Relaxed structures: amorphous Si70Al20Ca10 oxide

A learned potential made each cell by melting and quenching, and DFT then relaxed it at 0 K.

A cell of the glass, with its volume free (Al8Ca3O65Si25), relaxed in r2SCAN+rVV10:
101
Lattice="11.1781 0 0 0 11.1781 0 0 0 11.1781" pbc="T T T"
O 8.396 7.212 0.001
Al 0.472 1.616 0.106
Si 3.084 9.303 0.18
O 7.844 10.732 0.22
O 10.355 0.493 0.392
O 11.018 3.393 0.444
O 1.776 5.156 0.358
O 4.421 2.563 0.762
O 4.372 10.079 0.82
O 2.005 1.665 0.876
O 6.354 8.397 1.141
Si 5.94 2.989 1.256
O 2.112 8.808 1.38
Al 7.841 7.584 1.62
Si 3.121 2.364 1.729
Al 7.391 0.1 1.794
O 6.69 1.698 1.9
Si 5.293 9.31 1.934
Si 1.875 5.105 1.99
Si 10.705 3.48 2.134
O 2.746 3.807 2.365
O 8.835 8.787 2.413
O 9.163 3.221 2.518
O 5.783 4.029 2.471
O 0.333 4.846 2.519
O 7.511 6.131 2.451
O 2.561 6.424 2.561
Si 2.693 8.029 2.681
O 6.143 10.453 2.743
O 0.114 2.093 2.768
O 4.253 8.48 2.881
O 8.775 0.193 2.997
O 3.656 1.493 3.024
Si 6.586 5.184 3.302
Al 9.678 1.745 3.448
Si 9.199 9.809 3.567
O 1.782 8.464 3.911
O 10.732 9.886 4.025
Ca 5.888 1.277 4.114
O 5.414 5.989 4.099
O 1.788 11.132 4.12
Si 2.847 1.107 4.408
O 7.427 4.353 4.416
Si 1.068 9.744 4.577
O 8.276 9.58 4.879
O 9.512 1.824 5.142
O 2.26 2.43 5.117
O 4.098 0.625 5.328
O 3.735 4.602 5.579
Si 4.866 5.76 5.603
O 8.609 7.082 5.936
O 6.575 2.589 6.032
Si 7.186 4.157 5.993
O 1.228 9.494 6.134
O 4.586 7.243 6.187
Si 8.292 8.618 6.188
Si 2.913 3.378 6.289
O 6.027 5.146 6.549
Si 9.765 1.705 6.717
O 6.802 8.832 6.849
O 4.223 9.687 6.825
O 8.443 4.423 6.904
O 1.73 4.14 7.012
O 10.574 0.343 7.077
Al 4.112 0.563 7.117
Si 5.242 8.444 7.07
Al 9.144 6.01 7.219
O 9.413 9.171 7.227
O 3.747 2.423 7.335
Al 2.483 9.329 7.281
O 10.625 2.89 7.366
O 10.795 5.587 7.449
O 8.34 1.404 7.454
Si 6.791 1.831 7.506
O 5.779 0.602 7.659
Si 0.315 4.197 7.748
Si 10.224 10.283 8.04
O 2.62 11.084 7.966
O 2.669 7.942 8.266
O 6.566 2.957 8.64
O 8.74 6.907 8.732
O 5.261 8.016 8.667
O 0.486 9.896 8.711
O 3.978 5.709 9.214
Si 3.804 7.274 9.205
Si 1.548 11.05 9.22
O 0.738 4.083 9.33
O 9.223 10.54 9.326
Ca 4.498 3.673 9.448
O 0.907 1.26 9.622
Ca 7.366 8.735 9.791
Al 7.729 3.273 9.947
O 8.711 4.654 9.989
Si 9.113 6.184 10.146
O 8.58 1.822 10.227
O 2.343 10.355 10.428
Si 9.054 0.365 10.63
Si 0.43 4.754 10.728
O 10.669 6.056 10.679
O 3.624 7.948 10.679
O 6.487 3.64 11.105

A cell of the glass, with its volume free (Al6Ca4O63Si25), relaxed in r2SCAN+rVV10:
98
Lattice="11.2844 0 0 0 11.2844 0 0 0 11.2844" pbc="T T T"
O 6.572 2.362 0.122
Al 7.419 9.908 0.103
O 6.536 4.95 0.314
O 11.061 7.787 0.316
Si 10.327 9.225 0.326
O 2.109 0.044 0.439
Si 8.017 1.712 0.38
Si 5.581 3.593 0.447
O 0.109 1.797 0.64
Si 5.802 6.41 0.68
O 8.807 8.87 0.972
Si 10.109 2.622 1.101
O 2.055 8.772 1.059
O 6.109 9.877 1.196
O 11.167 10.279 1.215
O 4.506 6.035 1.465
O 1.591 6.182 1.492
Si 0.959 7.628 1.479
Si 1.528 10.243 1.47
O 9.134 6.082 1.562
O 6.866 7.255 1.577
O 8.887 1.765 1.812
O 10.535 3.977 1.849
O 5.032 3.234 1.901
Si 8.403 7.516 1.953
Al 3.06 5.816 2.307
Si 5.544 9.718 2.674
Si 9.724 5.074 2.76
O 2.773 4.189 2.857
O 0.357 8.153 2.88
O 4.47 8.5 2.878
O 3.071 1.717 3.032
O 1.997 10.637 2.951
Si 3.921 3.081 3.055
O 4.709 11.041 3.098
O 8.855 7.841 3.424
Si 3.232 0.214 3.557
O 8.643 4.322 3.697
O 6.759 9.416 3.731
O 10.713 5.89 3.79
O 3.133 6.518 3.941
Al 10.473 7.689 4.064
Si 4.085 7.765 4.281
O 4.737 3.238 4.428
Ca 1.313 4.741 4.525
O 11.06 3.09 4.727
O 5.542 7.439 5.005
Al 9.443 3.702 5.138
O 3.05 0.12 5.159
Si 6.643 8.708 5.201
O 3.328 8.776 5.272
O 10.848 0.035 5.436
O 10.628 8.558 5.584
Al 10.954 1.712 5.842
Si 4.445 3.429 6.016
O 2.745 3.6 6.031
O 7.803 8.029 6.054
O 5.939 9.886 6.067
Si 2.901 10.093 6.098
O 9.237 2.28 6.245
Si 11.155 9.961 6.214
O 9.345 5.059 6.296
Ca 6.892 5.926 6.476
O 5.186 4.669 6.629
O 1.417 9.838 6.59
O 4.907 2.021 6.719
O 0.85 2.047 7.124
O 0.575 4.646 7.157
Si 1.683 3.409 7.29
O 3.76 10.299 7.442
Si 10.288 4.944 7.648
Si 5.341 10.018 7.558
O 10.492 10.014 7.743
Ca 9.146 8.087 7.864
Al 8.76 2.261 7.966
Si 5.681 1.618 8.097
O 6.049 0.024 8.218
O 7.053 2.449 8.282
O 5.503 8.589 8.311
O 9.611 3.728 8.52
O 2.662 3.664 8.554
O 10.127 6.223 8.591
O 9.374 0.838 8.721
O 7.32 6.626 8.711
Si 10.427 11.001 9.069
O 4.532 1.821 9.233
Si 6.418 7.793 9.385
O 0.498 0.381 9.669
Si 3.455 2.898 9.739
O 7.43 8.913 9.968
Ca 8.648 5.106 10.109
O 10.006 9.815 10.149
O 2.24 2.265 10.561
O 5.511 7.191 10.588
O 4.347 3.85 10.71
Si 1.206 1.118 10.933
O 9.104 2.88 11.048
O 8.02 0.213 11.165

A cell of the glass, with its volume free (Al8Ca3O65Si25), relaxed in r2SCAN+rVV10:
101
Lattice="11.1724 0 0 0 11.1724 0 0 0 11.1724" pbc="T T T"
Ca 2.824 1.695 0.292
O 8.43 6.957 0.307
O 2.008 10.649 0.442
O 6.801 4.265 0.574
Ca 6.269 6.398 0.647
Al 0.265 10.917 0.687
Si 3.305 4.921 0.8
O 1.702 5.08 0.784
O 4.936 1.02 0.864
O 2.983 8.158 0.949
O 3.814 3.468 1.059
Si 9.585 6.121 1.078
O 10.925 1.408 1.304
Si 5.274 10.712 1.273
O 6.851 10.314 1.416
O 11.029 9.698 1.745
Ca 5.776 2.796 1.876
O 3.932 5.922 1.913
O 10.488 7.129 1.937
O 8.854 5.055 2.066
Si 3.882 7.526 2.144
O 5.468 7.887 2.234
O 1.904 1.81 2.513
O 4.397 10.224 2.512
Si 0.33 2.084 2.708
Si 10.395 8.573 2.672
O 8.826 8.993 2.822
Si 7.705 10.157 2.833
O 0.091 3.684 2.901
O 8.35 0.469 3.027
O 6.549 4.656 3.445
Si 8.174 4.544 3.451
O 3.48 7.986 3.641
O 4.52 2.942 3.75
O 8.474 2.95 3.729
Al 5.139 9.101 3.666
O 10.64 1.382 3.903
Al 2.946 2.226 3.915
O 6.67 9.821 3.996
Si 9.022 1.458 4.122
O 0.966 5.929 4.071
O 0.022 8.409 4.08
Si 0.73 4.338 4.293
O 2.931 0.646 4.608
Al 5.247 4.254 4.578
O 8.735 5.521 4.599
O 2.044 3.528 4.651
Si 0.613 7.224 5.036
Al 3.575 7.466 5.32
O 4.52 5.929 5.393
O 10.791 4.18 5.491
O 8.608 0.967 5.603
O 4.929 8.677 5.575
Si 9.748 5.371 5.861
O 1.956 7.561 5.859
O 10.583 6.748 6.037
Si 3.312 0.375 6.111
O 4.91 0.002 6.218
O 5.552 3.891 6.27
Si 5.579 9.782 6.66
O 7.188 10.068 6.712
O 3.094 1.826 6.887
Si 5.11 5.31 6.858
O 2.547 10.383 6.898
Si 8.017 0.295 6.954
O 8.847 4.978 7.125
O 6.375 6.126 7.433
O 7.015 1.358 7.666
O 3.836 5.433 7.865
O 9.208 0.05 8.017
Si 7.831 5.756 8.116
O 5.153 9.3 8.187
Si 3.2 1.78 8.479
O 0.212 9.867 8.514
Al 1.87 10.279 8.479
O 8.501 7.101 8.61
O 4.615 1.114 8.893
Si 6.207 1.194 9.053
Si 10.06 10.439 9.146
O 2.134 0.787 9.176
O 3.163 3.241 9.199
Si 3.089 4.875 9.171
O 7.514 4.739 9.325
O 1.512 5.256 9.369
O 2.618 9.099 9.572
Si 5.742 9.538 9.682
O 6.599 10.909 9.701
O 6.496 2.411 10.023
O 9.227 9.416 10.038
Al 8.302 7.991 10.054
O 6.535 8.264 10.231
O 10.572 0.369 10.348
Si 7.495 3.602 10.471
O 3.882 5.448 10.499
O 0.562 3.125 10.59
O 8.908 2.882 10.736
Si 0.708 4.733 10.714
Al 10.381 2.086 10.876
O 4.621 9.84 11.003
O 10.474 5.43 11.069
Si 2.92 9.408 11.087

A cell of the glass, with its volume free (Al6Ca4O63Si25), relaxed in r2SCAN+rVV10:
98
Lattice="11.2335 0 0 0 11.2335 0 0 0 11.2335" pbc="T T T"
Ca 8.743 6.375 0.136
Si 4.853 5.584 0.258
O 9.097 10.314 0.276
Si 10.388 0.036 0.511
O 7.325 2.551 0.587
O 6.229 6.487 0.623
Ca 4.979 10.875 0.942
O 0.457 10.407 0.967
O 5.969 8.982 1.28
O 3.132 9.774 1.5
O 10.027 1.105 1.641
O 4.15 5.237 1.711
O 9.004 4.381 1.751
O 0.538 4.754 1.786
Si 7.725 3.32 1.909
Si 6.458 7.594 1.891
Si 1.773 10.515 1.893
O 2.124 0.886 2.081
O 7.994 7.276 2.315
O 4.001 2.767 2.407
O 6.411 4.143 2.403
Si 4.823 4.111 2.645
Si 10.437 4.372 2.641
O 10.499 8.363 2.934
Si 3.148 1.575 3.105
Si 9.62 1.634 3.101
O 8.121 2.274 3.058
O 5.429 7.221 3.111
O 4.416 0.458 3.237
Al 1.085 5.681 3.246
O 1.724 7.326 3.266
O 10.574 2.908 3.381
O 1.449 9.889 3.394
Ca 3.666 8.727 3.575
O 10.567 5.563 3.731
Al 8.987 7.911 3.701
Si 0.636 8.487 3.719
O 8.109 9.388 4.005
O 9.581 0.43 4.149
O 4.843 4.493 4.288
O 2.014 4.665 4.295
O 2.394 2.066 4.436
O 6.946 0.349 4.47
Al 5.452 6.269 4.541
Si 5.37 0.416 4.608
Si 8.341 10.767 4.741
O 5.054 1.884 5.208
Si 2.08 3.446 5.311
O 6.946 5.985 5.293
O 9.349 7.414 5.345
O 0.531 8.426 5.337
O 4.781 10.296 5.273
O 4.347 7.102 5.581
Si 4.892 3.4 5.671
O 0.83 3.268 6.315
O 3.425 3.622 6.269
Si 10.584 7.769 6.274
O 8.69 10.708 6.319
O 6.159 3.828 6.531
Si 6.86 5.308 6.74
Al 4.82 10.091 7.009
O 0 6.56 7.146
Si 4.584 7.136 7.203
O 8.286 5.189 7.43
O 10.212 8.849 7.431
O 5.285 8.54 7.642
Si 9.626 10.334 7.572
O 3.251 10.473 7.627
O 5.764 6.078 7.674
O 5.94 11.191 7.723
O 10.869 0.119 7.824
Si 0.469 3.392 7.894
O 3.245 6.896 8.011
O 10.079 3.455 8.155
O 1.082 4.726 8.57
O 1.063 2.12 8.678
Si 9.097 4.625 8.698
Si 0.303 6.153 8.681
O 8.723 10.397 8.897
Si 0.444 0.698 9.105
Si 5.867 0.445 9.228
Si 3.108 10.475 9.214
O 6.325 1.941 9.388
O 10.041 5.814 9.366
Al 2.769 7.386 9.606
O 1.66 11.013 9.642
O 1.061 7.15 9.667
O 4.328 0.196 9.885
O 8.053 4.343 9.889
O 3.394 9.021 9.875
Ca 5.663 8.213 10.084
O 7.907 8.257 10.349
Si 8.156 9.838 10.282
O 6.636 10.595 10.298
O 10.691 0.843 10.379
Al 6.719 3.282 10.366
O 5.344 4.281 10.739
O 3.938 6.603 10.674

A cell of the glass, with its volume free (Al8Ca4O66Si25), relaxed in r2SCAN+rVV10:
103
Lattice="11.3649 0 0 0 11.3649 0 0 0 11.3649" pbc="T T T"
Al 2.851 0.287 0.063
O 9.598 0.898 0.13
Al 3.215 6.252 0.184
Si 0.239 6.56 0.206
O 0.481 8.163 0.266
O 6.288 9.176 0.26
O 3.705 4.549 0.437
O 4.443 11.001 0.392
O 5.804 2.904 0.488
O 7.689 7.027 0.642
O 10.808 3.175 1.009
O 2.069 1.444 1.254
Si 4.932 3.981 1.326
Si 10.01 1.765 1.381
O 8.477 4.71 1.5
O 10.92 6.093 1.607
Si 7.385 5.823 1.687
O 2.926 7.109 1.676
O 5.883 5.232 1.756
Al 10.124 4.53 1.933
Ca 5.672 10.298 2.21
O 8.683 2.03 2.295
O 11.073 1.079 2.467
O 4.22 3.282 2.63
Si 1.309 1.407 2.68
O 5.199 7.656 2.793
Si 3.566 7.859 2.904
O 3.582 9.49 2.908
O 4.454 0.634 3.138
O 7.62 6.632 3.143
Ca 10.329 7.703 3.227
O 9.483 9.792 3.238
O 1.708 0.112 3.552
Si 7.819 1.818 3.629
Si 4.78 2.149 3.643
O 6.36 2.445 3.566
O 10.224 4.203 3.615
O 1.561 2.686 3.709
O 7.546 0.194 3.783
Si 6.429 7.515 3.816
O 6.973 9.082 3.901
Al 3.289 10.864 3.885
Si 8.218 10.12 4.136
O 0.672 8.917 4.195
O 2.867 7.383 4.304
Ca 11.107 10.865 4.488
O 8.543 2.504 4.891
O 0.357 6.488 4.921
Si 9.837 3.491 4.995
Si 1.425 7.729 4.969
O 4.202 2.208 5.172
O 5.831 6.958 5.168
Si 1.199 2.677 5.327
O 10.978 2.354 5.387
O 9.348 7.574 5.642
O 3.679 10.963 5.566
O 8.742 10.113 5.687
Al 10.403 6.239 6.045
Si 3.486 1.075 6.15
O 1.877 1.408 6.06
O 9.796 4.639 6.111
O 1.519 3.975 6.27
O 1.606 8.131 6.551
Si 8.654 8.718 6.582
Si 5.989 7.176 6.773
O 7.124 8.383 6.866
O 6.534 5.811 7.389
O 4.688 7.697 7.536
O 3.901 1.27 7.68
O 11.11 6.645 7.726
Si 1.635 4.394 7.846
O 2.169 5.92 7.947
Si 1.343 7.311 7.897
O 9.501 8.926 7.926
O 8.919 5.464 8.628
O 2.651 3.451 8.667
O 0.19 4.336 8.684
Si 10.455 5.565 8.906
Si 3.736 2.227 8.964
Al 7.229 5.766 8.956
O 8.844 11.227 9.033
Al 4.885 8.04 9.226
O 1.461 8.219 9.198
O 5.183 2.767 9.319
Si 9.465 9.799 9.31
O 5.063 9.783 9.41
O 6.676 7.439 9.603
O 10.986 9.915 9.811
O 7.774 2.506 9.992
O 2.97 1.541 10.207
O 6.562 4.806 10.202
Al 8.276 0.893 10.313
Si 6.393 3.219 10.334
O 10.59 6.244 10.348
O 3.976 7.188 10.374
Si 0.913 9.195 10.422
O 8.675 8.932 10.457
Si 5.604 10.467 10.734
O 6.768 0.17 10.812
Si 7.352 8.145 10.918
O 1.908 10.294 10.966
Ca 1.726 3.374 11.197
O 1.543 5.691 11.204

A cell of the glass, with its volume free (Al6Ca4O63Si25), relaxed in r2SCAN+rVV10:
98
Lattice="11.2809 0 0 0 11.2809 0 0 0 11.2809" pbc="T T T"
O 1.206 6.759 0.103
O 10.535 8.493 0.052
Si 5.567 8.74 0.145
Si 3.902 1.85 0.192
O 5.503 1.777 0.311
O 3.147 0.493 0.631
O 8.095 1.897 0.606
Si 4.71 5.958 0.734
Si 9.393 7.53 0.715
O 1.663 9.41 0.737
O 6.656 9.675 0.87
O 3.296 3.096 1.004
Si 3.061 10.205 0.95
O 5.205 7.491 1.136
O 10.159 6.16 1.189
O 5.868 4.979 1.341
Si 0.489 5.971 1.379
O 1.094 4.47 1.461
O 3.396 5.668 1.682
O 10.407 1.324 1.799
Si 8.794 1.305 1.941
Si 2.651 4.246 1.913
O 8.732 8.376 1.949
Si 7.603 9.621 2.196
O 8.302 11.068 2.256
O 1.42 0.36 2.606
O 3.448 10.138 2.596
O 0.921 6.76 2.677
Si 6.146 4.928 2.943
Si 0.084 1.189 3.13
O 3.952 1.399 3.18
O 8.414 2.295 3.162
O 7.765 4.839 3.194
Si 2.831 0.217 3.368
O 5.608 3.489 3.496
O 2.994 3.856 3.467
O 6.823 9.099 3.482
O 0.684 2.58 3.667
O 5.701 6.252 3.702
Ca 4.728 8.281 3.794
Si 4.209 2.847 3.876
Ca 7.872 7.086 3.948
Si 8.624 3.673 3.965
O 10.079 4.315 4.105
O 10.621 0.394 4.289
Al 0.508 6.897 4.29
O 10.205 7.536 4.661
Al 0.195 3.659 4.946
O 1.512 8.193 4.865
O 2.514 0.207 4.96
Ca 11.186 9.911 5.24
O 0.847 5.451 5.366
O 4.136 2.567 5.5
O 8.049 3.376 5.467
O 3.938 8.664 5.814
Al 2.607 1.649 5.921
O 1.389 2.861 6.128
O 8.195 6.659 6.081
Si 9.563 7.387 6.196
Si 2.439 8.459 6.194
O 9.496 9.004 6.565
O 10.397 3.503 6.698
Si 8.793 3.168 6.883
Si 0.898 6.05 6.919
O 1.525 9.584 6.965
O 10.779 6.812 7.148
O 2.185 7.043 7.111
O 6.116 1.126 7.175
Al 4.943 2.369 7.168
O 8.696 1.641 7.417
O 3.305 1.536 7.546
Al 0.601 3.301 7.653
O 5.5 3.821 7.939
Si 7.434 0.798 8.028
O 8.167 4.099 8.022
O 7.907 10.542 7.992
O 1.142 4.932 8.055
Si 9.132 9.516 8.091
Al 0.981 9.892 8.597
O 10.521 10.1 8.645
Si 6.764 4.402 8.792
O 8.531 8.17 8.784
O 1.057 2.21 8.853
Si 2.41 1.35 8.961
O 6.834 6.01 9.002
O 2.024 11.118 9.234
Ca 2.608 6.37 9.389
O 7.142 1.137 9.587
Si 7.419 7.359 9.633
O 1.339 8.454 9.565
O 3.494 2.053 9.929
O 6.133 8.301 9.983
O 6.845 3.646 10.239
O 4.326 5.831 10.495
Si 6.904 2.137 10.831
O 8.197 7.056 11.037
Si 0.852 8.353 11.092
O 4.157 9.509 11.273
